Relaxed structures from a DFT study of Si(OEt)4 adsorbed on bare Rh(111)

They can include metastable forms and reference structures, such as a clean host or a free molecule. Learned potentials proposed many of the starting structures, and made any amorphous part.

A slab (C8H20O4Rh64Si), relaxed in r2SCAN+rVV10 with the first 32 atoms held:
97
Lattice="10.7142 0 0 -5.3571 9.2788 0 0 0 30" pbc="T T F"
Rh 0 1.546 5
Rh 2.679 1.546 5
Rh 5.357 1.546 5
Rh 8.036 1.546 5
Rh -1.339 3.866 5
Rh 1.339 3.866 5
Rh 4.018 3.866 5
Rh 6.696 3.866 5
Rh -2.679 6.186 5
Rh 0 6.186 5
Rh 2.679 6.186 5
Rh 5.357 6.186 5
Rh -4.018 8.506 5
Rh -1.339 8.506 5
Rh 1.339 8.506 5
Rh 4.018 8.506 5
Rh 1.339 0.773 7.187
Rh 4.018 0.773 7.187
Rh 6.696 0.773 7.187
Rh 9.375 0.773 7.187
Rh 0 3.093 7.187
Rh 2.679 3.093 7.187
Rh 5.357 3.093 7.187
Rh 8.036 3.093 7.187
Rh -1.339 5.413 7.187
Rh 1.339 5.413 7.187
Rh 4.018 5.413 7.187
Rh 6.696 5.413 7.187
Rh -2.679 7.732 7.187
Rh 0 7.732 7.187
Rh 2.679 7.732 7.187
Rh 5.357 7.732 7.187
Rh 2.675 0.001 9.33
Rh 5.352 0.001 9.331
Rh 8.032 0.003 9.327
Rh 10.711 0.002 9.326
Rh -1.343 2.328 9.341
Rh 1.333 2.325 9.329
Rh 4.013 2.322 9.334
Rh 6.693 2.323 9.329
Rh 2.671 4.641 9.328
Rh 5.355 4.641 9.329
Rh -4.014 6.957 9.343
Rh 1.33 6.958 9.341
Rh 4.014 6.961 9.325
Rh -2.678 4.646 9.365
Rh -0.012 4.647 9.369
Rh -1.344 6.959 9.358
Rh -0.001 1.538 11.48
Rh 8.018 1.54 11.481
Rh 2.672 1.553 11.491
Rh 5.347 1.553 11.491
Rh -1.345 3.846 11.545
Rh 1.356 3.856 11.48
Rh 4.01 3.869 11.49
Rh 6.667 3.856 11.477
Rh -2.7 6.205 11.542
Rh 0.009 6.203 11.539
Rh 2.686 6.189 11.477
Rh 5.334 6.189 11.478
Rh -4.033 8.526 11.484
Rh -1.347 8.537 11.48
Rh 1.336 8.523 11.481
Rh 4.011 8.508 11.485
H -0.235 2.127 13.949
O -1.35 3.841 13.889
H 1.964 5.765 13.892
H 6.057 5.761 13.869
O -2.648 6.189 13.879
O -0.038 6.237 13.897
H 1.712 8.245 13.989
H 8.048 1.543 14.064
H -4.34 8.229 14.07
Si -1.333 5.381 14.418
C -0.92 2.663 14.619
C 1.245 6.234 14.578
C 6.789 6.184 14.571
C 1.648 7.646 14.907
C 8.598 1.821 14.973
C -4.294 7.591 14.962
H 6.86 5.517 15.436
H 2.639 7.644 15.368
H 5.431 7.594 15.426
H 8.926 0.901 15.462
H -0.369 2.984 15.506
H 1.169 5.608 15.473
H 7.921 2.358 15.64
H 0.94 8.126 15.585
H -3.573 8.021 15.66
O -1.33 5.285 16.042
H -1.369 7.351 16.318
C -1.222 6.431 16.896
H -0.204 6.456 17.299
H -3.25 6.352 17.622
C -2.232 6.333 18.014
H -2.093 5.405 18.57
H -2.114 7.172 18.701

A slab (C8H20O4Rh64Si), relaxed in r2SCAN+rVV10 with the first 32 atoms held:
97
Lattice="10.7142 0 0 -5.3571 9.2788 0 0 0 30" pbc="T T F"
Rh 0 1.546 5
Rh 2.679 1.546 5
Rh 5.357 1.546 5
Rh 8.036 1.546 5
Rh -1.339 3.866 5
Rh 1.339 3.866 5
Rh 4.018 3.866 5
Rh 6.696 3.866 5
Rh -2.679 6.186 5
Rh 0 6.186 5
Rh 2.679 6.186 5
Rh 5.357 6.186 5
Rh -4.018 8.506 5
Rh -1.339 8.506 5
Rh 1.339 8.506 5
Rh 4.018 8.506 5
Rh 1.339 0.773 7.187
Rh 4.018 0.773 7.187
Rh 6.696 0.773 7.187
Rh 9.375 0.773 7.187
Rh 0 3.093 7.187
Rh 2.679 3.093 7.187
Rh 5.357 3.093 7.187
Rh 8.036 3.093 7.187
Rh -1.339 5.413 7.187
Rh 1.339 5.413 7.187
Rh 4.018 5.413 7.187
Rh 6.696 5.413 7.187
Rh -2.679 7.732 7.187
Rh 0 7.732 7.187
Rh 2.679 7.732 7.187
Rh 5.357 7.732 7.187
Rh 2.674 0.005 9.329
Rh 5.352 0.011 9.344
Rh 8.029 0.005 9.331
Rh 10.709 0.003 9.334
Rh 1.337 2.323 9.328
Rh 9.368 2.323 9.331
Rh -0.004 4.642 9.327
Rh 2.681 4.639 9.34
Rh 8.025 4.639 9.342
Rh -1.344 6.962 9.324
Rh 1.335 6.962 9.326
Rh 4.015 6.96 9.328
Rh 6.69 6.96 9.328
Rh 4.019 2.326 9.364
Rh 6.688 2.325 9.359
Rh 5.352 4.635 9.368
Rh -0.006 1.546 11.489
Rh 2.647 1.541 11.477
Rh 5.358 1.532 11.538
Rh 8.052 1.535 11.482
Rh -1.331 3.869 11.482
Rh 1.315 3.869 11.481
Rh 6.711 3.872 11.54
Rh -2.682 6.202 11.478
Rh -0.011 6.194 11.486
Rh 2.663 6.204 11.479
Rh 5.349 6.216 11.478
Rh -4.027 8.51 11.492
Rh -1.354 8.5 11.476
Rh 1.34 8.497 11.484
Rh 4.013 8.509 11.49
Rh 3.987 3.882 11.551
H 3.876 0.158 13.854
O 5.343 1.599 13.896
O 6.703 3.829 13.879
O 3.974 3.903 13.893
H -3.288 5.75 13.912
H 3.115 5.762 13.931
H -1.366 4.16 13.965
H 1.329 4.018 14.085
H 0.753 8.345 14.093
Si 5.317 3.147 14.42
C 4.62 0.533 14.57
C 3.21 4.905 14.613
C 7.42 4.878 14.581
C -1.895 4.42 14.892
C 1.865 4.344 14.985
C 0.226 8.727 14.976
H 4.087 0.955 15.428
H -1.341 5.233 15.369
H -0.327 7.896 15.421
H -1.887 3.548 15.549
H 1.265 5.118 15.471
H 6.862 5.143 15.485
H 3.781 5.216 15.492
H 1.965 3.493 15.662
H 0.965 9.087 15.695
O 5.249 3.213 16.044
H 6.937 2.023 16.319
C 6.261 2.665 16.896
H 6.856 3.495 17.293
H 5.054 1.039 17.634
C 5.616 1.89 18.021
H 4.932 2.531 18.578
H 6.379 1.516 18.705

A slab (C8H20O4Rh64Si), relaxed in r2SCAN+rVV10 with the first 32 atoms held:
97
Lattice="10.7142 0 0 -5.3571 9.2788 0 0 0 30" pbc="T T F"
Rh 0 1.546 5
Rh 2.679 1.546 5
Rh 5.357 1.546 5
Rh 8.036 1.546 5
Rh -1.339 3.866 5
Rh 1.339 3.866 5
Rh 4.018 3.866 5
Rh 6.696 3.866 5
Rh -2.679 6.186 5
Rh 0 6.186 5
Rh 2.679 6.186 5
Rh 5.357 6.186 5
Rh -4.018 8.506 5
Rh -1.339 8.506 5
Rh 1.339 8.506 5
Rh 4.018 8.506 5
Rh 1.339 0.773 7.187
Rh 4.018 0.773 7.187
Rh 6.696 0.773 7.187
Rh 9.375 0.773 7.187
Rh 0 3.093 7.187
Rh 2.679 3.093 7.187
Rh 5.357 3.093 7.187
Rh 8.036 3.093 7.187
Rh -1.339 5.413 7.187
Rh 1.339 5.413 7.187
Rh 4.018 5.413 7.187
Rh 6.696 5.413 7.187
Rh -2.679 7.732 7.187
Rh 0 7.732 7.187
Rh 2.679 7.732 7.187
Rh 5.357 7.732 7.187
Rh 2.676 0.001 9.327
Rh 10.707 0.003 9.328
Rh 1.333 2.324 9.33
Rh 4.014 2.321 9.332
Rh 6.692 2.321 9.332
Rh 9.37 2.323 9.327
Rh 2.671 4.645 9.332
Rh 5.352 4.642 9.334
Rh 8.031 4.644 9.331
Rh -0.004 4.65 9.348
Rh -4.02 6.962 9.33
Rh 4.011 6.963 9.33
Rh -0.002 9.276 9.35
Rh -1.333 6.956 9.354
Rh 1.334 6.966 9.363
Rh 2.665 9.275 9.35
Rh -0.009 1.549 11.487
Rh 2.665 1.552 11.486
Rh 5.339 1.57 11.487
Rh 8.037 1.56 11.479
Rh -1.355 3.864 11.48
Rh 1.343 3.856 11.486
Rh 4.015 3.871 11.489
Rh 6.689 3.874 11.489
Rh -2.704 6.188 11.485
Rh 2.696 6.179 11.482
Rh 5.354 6.189 11.488
Rh -4.034 8.513 11.484
Rh -1.373 8.523 11.482
Rh 4.027 8.509 11.482
Rh -0.003 6.189 11.555
Rh 1.328 8.519 11.556
H 7.976 0.786 13.792
H -1.228 4.634 13.849
H -2.058 7.896 13.81
H 1.122 3.7 13.93
O 0.116 6.183 13.88
O 1.232 8.566 13.88
H 5.682 1.826 13.967
H 2.949 5.728 14.255
H 3.555 7.389 14.304
C 7.228 0.433 14.518
H 3.235 0.989 14.529
C -0.467 5.019 14.543
H 1.626 0.273 14.592
C 0.578 3.979 14.845
C 6.243 1.52 14.862
C 3.468 6.464 14.88
Si 0.469 7.471 14.851
C -2.151 8.142 14.884
C 2.622 0.245 15.044
H 4.48 6.088 15.049
H 6.786 2.398 15.219
H 0.095 3.074 15.22
H -2.807 7.385 15.328
H 7.762 0.077 15.405
H -0.977 5.356 15.452
O -0.875 8.048 15.534
H 5.536 1.199 15.628
H 1.296 4.329 15.588
H 2.543 0.514 16.1
O 1.398 7.074 16.106
C 2.766 6.671 16.205
H 2.776 5.746 16.788
H 3.283 7.433 16.797

A slab (C8H20O4Rh64Si), relaxed in r2SCAN+rVV10 with the first 32 atoms held:
97
Lattice="10.7142 0 0 -5.3571 9.2788 0 0 0 30" pbc="T T F"
Rh 0 1.546 5
Rh 2.679 1.546 5
Rh 5.357 1.546 5
Rh 8.036 1.546 5
Rh -1.339 3.866 5
Rh 1.339 3.866 5
Rh 4.018 3.866 5
Rh 6.696 3.866 5
Rh -2.679 6.186 5
Rh 0 6.186 5
Rh 2.679 6.186 5
Rh 5.357 6.186 5
Rh -4.018 8.506 5
Rh -1.339 8.506 5
Rh 1.339 8.506 5
Rh 4.018 8.506 5
Rh 1.339 0.773 7.187
Rh 4.018 0.773 7.187
Rh 6.696 0.773 7.187
Rh 9.375 0.773 7.187
Rh 0 3.093 7.187
Rh 2.679 3.093 7.187
Rh 5.357 3.093 7.187
Rh 8.036 3.093 7.187
Rh -1.339 5.413 7.187
Rh 1.339 5.413 7.187
Rh 4.018 5.413 7.187
Rh 6.696 5.413 7.187
Rh -2.679 7.732 7.187
Rh 0 7.732 7.187
Rh 2.679 7.732 7.187
Rh 5.357 7.732 7.187
Rh 2.681 0.001 9.344
Rh 10.708 0.003 9.327
Rh 1.337 2.32 9.328
Rh 4.02 2.316 9.341
Rh 6.689 2.318 9.338
Rh 9.37 2.322 9.328
Rh -0.004 4.645 9.329
Rh 2.674 4.64 9.329
Rh 5.352 4.642 9.331
Rh 8.032 4.643 9.329
Rh 1.331 6.967 9.343
Rh 4.011 6.962 9.331
Rh 6.693 6.961 9.331
Rh 5.354 0.002 9.371
Rh -1.343 6.975 9.353
Rh 2.663 9.277 9.352
Rh -0.011 1.554 11.485
Rh 2.657 1.568 11.483
Rh 5.348 1.577 11.521
Rh 8.043 1.561 11.479
Rh -1.346 3.869 11.489
Rh 1.328 3.868 11.487
Rh 4.005 3.877 11.485
Rh 6.69 3.883 11.481
Rh -2.692 6.179 11.484
Rh -0.012 6.163 11.476
Rh 2.681 6.171 11.479
Rh 5.352 6.19 11.488
Rh -4.042 8.506 11.476
Rh -1.364 8.503 11.55
Rh 4.03 8.511 11.483
Rh 1.361 8.494 11.55
H 2.347 6.554 13.831
O 1.3 8.31 13.848
H 2.082 1.238 13.94
H 7.516 2.061 13.912
O -1.35 8.609 13.857
H 6.006 4.054 13.96
H -3.292 8.018 13.975
H 3.938 8.485 14.069
O 5.557 1.456 14.202
C 2.162 7.372 14.543
Si 0.057 9.141 14.503
C -2.596 8.585 14.604
C 6.727 2.163 14.675
C 2.24 0.693 14.88
C 6.38 3.611 14.893
C 3.446 8.046 14.947
H 7.27 4.167 15.195
H 1.274 0.627 15.388
H 1.618 6.97 15.399
H 4.128 7.31 15.38
H 2.923 1.277 15.502
H -2.417 8.018 15.524
H 7.087 1.693 15.599
H 5.606 3.724 15.656
H 3.264 8.836 15.68
O 0.1 8.835 16.097
H 4.976 1.445 16.811
C 5.057 0.411 17.166
H 4.063 0.099 17.505
H 7.046 0.639 17.96
C 6.06 0.307 18.291
H 0.785 8.553 18.633
H 5.751 0.929 19.134

A slab (C8H20O4Rh64Si), relaxed in r2SCAN+rVV10 with the first 32 atoms held:
97
Lattice="10.7142 0 0 -5.3571 9.2788 0 0 0 30" pbc="T T F"
Rh 0 1.546 5
Rh 2.679 1.546 5
Rh 5.357 1.546 5
Rh 8.036 1.546 5
Rh -1.339 3.866 5
Rh 1.339 3.866 5
Rh 4.018 3.866 5
Rh 6.696 3.866 5
Rh -2.679 6.186 5
Rh 0 6.186 5
Rh 2.679 6.186 5
Rh 5.357 6.186 5
Rh -4.018 8.506 5
Rh -1.339 8.506 5
Rh 1.339 8.506 5
Rh 4.018 8.506 5
Rh 1.339 0.773 7.187
Rh 4.018 0.773 7.187
Rh 6.696 0.773 7.187
Rh 9.375 0.773 7.187
Rh 0 3.093 7.187
Rh 2.679 3.093 7.187
Rh 5.357 3.093 7.187
Rh 8.036 3.093 7.187
Rh -1.339 5.413 7.187
Rh 1.339 5.413 7.187
Rh 4.018 5.413 7.187
Rh 6.696 5.413 7.187
Rh -2.679 7.732 7.187
Rh 0 7.732 7.187
Rh 2.679 7.732 7.187
Rh 5.357 7.732 7.187
Rh 2.673 0.003 9.329
Rh 5.353 0.001 9.328
Rh 8.033 0 9.336
Rh 10.711 0.002 9.332
Rh 1.336 2.324 9.33
Rh 4.013 2.324 9.332
Rh 6.691 2.323 9.331
Rh 9.37 2.322 9.332
Rh -0.003 4.643 9.332
Rh 5.351 4.643 9.336
Rh 8.031 4.643 9.333
Rh -1.343 6.962 9.332
Rh 1.339 6.961 9.344
Rh 6.685 6.96 9.338
Rh 2.675 4.652 9.355
Rh 4.006 6.958 9.363
Rh 2.67 1.547 11.489
Rh 5.348 1.548 11.48
Rh -0.004 1.561 11.486
Rh 8.029 1.558 11.483
Rh -1.345 3.869 11.488
Rh 1.326 3.859 11.484
Rh 4.013 3.858 11.491
Rh 6.702 3.868 11.488
Rh -2.687 6.193 11.488
Rh -0.021 6.188 11.483
Rh 5.36 6.187 11.504
Rh -4.015 8.511 11.483
Rh -1.353 8.514 11.484
Rh 1.324 8.529 11.484
Rh 4.012 8.52 11.498
Rh 2.665 6.188 11.572
H 4.035 8.821 13.577
H 4.399 3.738 13.697
H 0.349 6.133 13.652
H 6.892 4.035 13.908
H 1.011 8.562 13.956
O 2.353 6.24 14.058
H 5.643 8.371 14.212
H -0.088 1.541 14.33
C 0.991 6.473 14.487
C 4.666 8.777 14.502
C 4.868 4.119 14.63
O 4.854 5.549 14.601
H 6.321 2.54 14.675
C 6.287 3.631 14.734
C 0.73 7.923 14.807
H -0.336 8.075 14.991
C 10.139 0.891 15.064
Si 3.576 6.386 15.152
H 9.152 1.302 15.284
H 0.782 5.821 15.338
O 4.036 7.914 15.436
H 4.255 3.754 15.463
H 6.747 3.958 15.67
H 1.296 8.25 15.682
H 0.022 0.887 15.978
O 2.984 5.814 16.55
H 5.602 5.99 17.344
C 3.506 6.141 17.841
H 4.882 4.483 17.933
H 3.52 7.23 17.956
C 4.89 5.567 18.055
H 2.8 5.731 18.566
H 5.24 5.797 19.064

The free adsorbate (C8H20O4Si), relaxed in r2SCAN+rVV10:
33
C8H20O4Si
Si 0.213 0.208 -0.735
C 3.858 1.692 -0.923
C 2.836 0.622 -0.622
O 1.551 1.08 -1.036
H 3.617 2.611 -0.388
H 3.872 1.912 -1.991
H 4.854 1.363 -0.621
H 2.824 0.395 0.452
H 3.08 -0.305 -1.153
C -0.423 0.615 3.15
C -0.083 1.119 1.767
O -0.006 0.007 0.875
H -0.481 1.447 3.855
H -1.384 0.1 3.142
H 0.338 -0.084 3.499
H -0.845 1.822 1.414
H 0.877 1.65 1.772
C -3.158 0.79 -0.432
C -2.284 0.575 -1.651
O -0.963 1.069 -1.441
H -2.773 0.234 0.425
H -3.193 1.848 -0.17
H -4.176 0.45 -0.632
H -2.245 -0.487 -1.917
H -2.685 1.118 -2.51
C -1.109 -3.01 -0.367
C 0.299 -2.518 -0.617
O 0.292 -1.292 -1.347
H -1.643 -3.137 -1.31
H -1.09 -3.971 0.15
H -1.656 -2.298 0.254
H 0.829 -2.386 0.331
H 0.857 -3.237 -1.222

A slab (C8H20O4Rh64Si), relaxed in rev-vdW-DF2 with the first 32 atoms held:
97
Lattice="10.7806 0 0 -5.3903 9.3363 0 0 0 30.186" pbc="T T F"
Rh 0 1.556 5.031
Rh 2.696 1.556 5.031
Rh 5.39 1.556 5.031
Rh 8.086 1.556 5.031
Rh -1.347 3.89 5.031
Rh 1.347 3.89 5.031
Rh 4.043 3.89 5.031
Rh 6.737 3.89 5.031
Rh -2.696 6.224 5.031
Rh 0 6.224 5.031
Rh 2.696 6.224 5.031
Rh 5.39 6.224 5.031
Rh -4.043 8.559 5.031
Rh -1.347 8.559 5.031
Rh 1.347 8.559 5.031
Rh 4.043 8.559 5.031
Rh 1.347 0.778 7.232
Rh 4.043 0.778 7.232
Rh 6.737 0.778 7.232
Rh 9.433 0.778 7.232
Rh 0 3.112 7.232
Rh 2.696 3.112 7.232
Rh 5.39 3.112 7.232
Rh 8.086 3.112 7.232
Rh -1.347 5.447 7.232
Rh 1.347 5.447 7.232
Rh 4.043 5.447 7.232
Rh 6.738 5.447 7.232
Rh -2.696 7.78 7.232
Rh 0 7.78 7.232
Rh 2.696 7.78 7.232
Rh 5.39 7.78 7.232
Rh 2.691 0.003 9.391
Rh 5.384 0.003 9.391
Rh 8.081 0.003 9.387
Rh 10.776 0.002 9.387
Rh -1.353 2.344 9.402
Rh 1.341 2.339 9.39
Rh 4.037 2.337 9.395
Rh 6.733 2.338 9.389
Rh -2.696 4.676 9.423
Rh -0.013 4.676 9.427
Rh 2.687 4.671 9.389
Rh 5.386 4.67 9.389
Rh -4.041 7.001 9.402
Rh -1.353 7.003 9.417
Rh 1.337 7.002 9.401
Rh 4.038 7.005 9.385
Rh 2.701 6.227 11.55
Rh 5.368 6.227 11.549
Rh -0.001 1.549 11.552
Rh 2.687 1.562 11.564
Rh 5.38 1.563 11.564
Rh 8.068 1.55 11.553
Rh -1.355 3.873 11.615
Rh 1.362 3.882 11.553
Rh 4.034 3.894 11.563
Rh 6.71 3.881 11.55
Rh -2.716 6.243 11.61
Rh 0.006 6.242 11.608
Rh -4.058 8.577 11.556
Rh -1.356 8.588 11.553
Rh 1.344 8.575 11.553
Rh 4.036 8.561 11.558
O -1.364 3.865 14.015
H 6.112 5.718 13.965
H 1.983 5.866 14.008
O -2.667 6.229 14.018
O -0.042 6.276 14.012
H -0.227 2.151 14.053
H 1.652 8.345 14.123
H 8.124 1.541 14.242
H -4.45 8.204 14.229
Si -1.34 5.415 14.553
C -0.902 2.691 14.744
C 6.822 6.156 14.693
C 1.243 6.309 14.702
C 1.603 7.735 15.043
C 8.697 1.838 15.139
C 6.388 7.543 15.111
H 2.597 7.762 15.516
H 9.051 0.921 15.636
H -0.322 3.021 15.62
H 6.902 5.468 15.551
H 1.187 5.668 15.598
H 5.383 7.493 15.561
H 0.87 8.192 15.725
H 8.026 2.378 15.824
H -3.699 7.988 15.84
O -1.323 5.306 16.188
H -1.482 7.369 16.528
C -1.265 6.435 17.077
H -0.234 6.512 17.465
H -3.279 6.202 17.844
C -2.246 6.239 18.215
H -2.033 5.301 18.747
H -2.165 7.071 18.931

A slab (C8H20O4Rh64Si), relaxed in vdW-DF2 with the first 32 atoms held:
97
Lattice="11.1738 0 0 -5.5869 9.6768 0 0 0 31.287" pbc="T T F"
Rh 0 1.612 5.214
Rh 2.794 1.612 5.214
Rh 5.587 1.612 5.214
Rh 8.381 1.612 5.214
Rh -1.396 4.032 5.214
Rh 1.396 4.032 5.214
Rh 4.19 4.032 5.214
Rh 6.983 4.032 5.214
Rh -2.794 6.451 5.214
Rh 0 6.451 5.214
Rh 2.794 6.451 5.214
Rh 5.587 6.451 5.214
Rh -4.19 8.871 5.214
Rh -1.396 8.871 5.214
Rh 1.396 8.871 5.214
Rh 4.19 8.871 5.214
Rh 1.396 0.806 7.495
Rh 4.19 0.806 7.495
Rh 6.983 0.806 7.495
Rh 9.777 0.806 7.495
Rh 0 3.226 7.495
Rh 2.794 3.226 7.495
Rh 5.587 3.226 7.495
Rh 8.381 3.226 7.495
Rh -1.396 5.645 7.495
Rh 1.396 5.645 7.495
Rh 4.19 5.645 7.495
Rh 6.983 5.645 7.495
Rh -2.794 8.064 7.495
Rh 0 8.064 7.495
Rh 2.794 8.064 7.495
Rh 5.587 8.064 7.495
Rh 2.789 0.002 9.732
Rh 5.581 0.003 9.732
Rh 8.376 0.003 9.728
Rh 11.169 0.002 9.728
Rh -1.401 2.429 9.74
Rh 1.391 2.424 9.73
Rh 4.184 2.422 9.735
Rh 6.979 2.422 9.73
Rh 2.786 4.841 9.729
Rh 5.583 4.84 9.73
Rh -4.189 7.258 9.739
Rh 1.386 7.257 9.742
Rh 4.185 7.261 9.725
Rh -2.795 4.845 9.753
Rh -0.011 4.846 9.76
Rh -1.4 7.259 9.75
Rh -0.002 1.607 11.975
Rh 2.785 1.619 11.986
Rh 5.577 1.62 11.985
Rh 8.366 1.609 11.977
Rh -1.409 4.02 12.019
Rh 1.407 4.026 11.973
Rh 4.182 4.036 11.985
Rh 6.961 4.027 11.972
Rh -2.811 6.471 12.008
Rh 0.001 6.467 12.023
Rh 2.799 6.454 11.972
Rh 5.567 6.455 11.971
Rh -4.205 8.886 11.98
Rh -1.406 8.897 11.977
Rh 1.394 8.888 11.974
Rh 4.184 8.874 11.979
H 6.542 5.751 14.615
H 1.986 6.191 14.65
H -0.185 2.4 14.735
O -0.066 6.465 14.709
O -1.414 4.063 14.784
O -2.68 6.436 14.812
H 1.502 8.658 14.766
H 8.591 1.648 14.893
H -4.644 8.251 14.94
Si -1.346 5.616 15.334
C -0.877 2.861 15.446
C 7.151 6.227 15.388
C 1.253 6.589 15.357
C 1.543 8.053 15.677
C 9.152 1.914 15.793
C 6.564 7.575 15.798
H 2.548 8.144 16.1
H 9.554 0.994 16.229
H 7.222 5.544 16.24
H 5.542 7.434 16.165
H -0.323 3.16 16.339
H 1.272 5.97 16.259
H 0.822 8.455 16.393
H 8.469 2.375 16.511
H -4.015 8.042 16.588
O -1.263 5.521 16.983
H -1.532 7.579 17.337
C -1.273 6.668 17.888
H -0.26 6.786 18.283
H -3.285 6.326 18.627
C -2.269 6.416 19.017
H -2.018 5.495 19.547
H -2.244 7.245 19.729
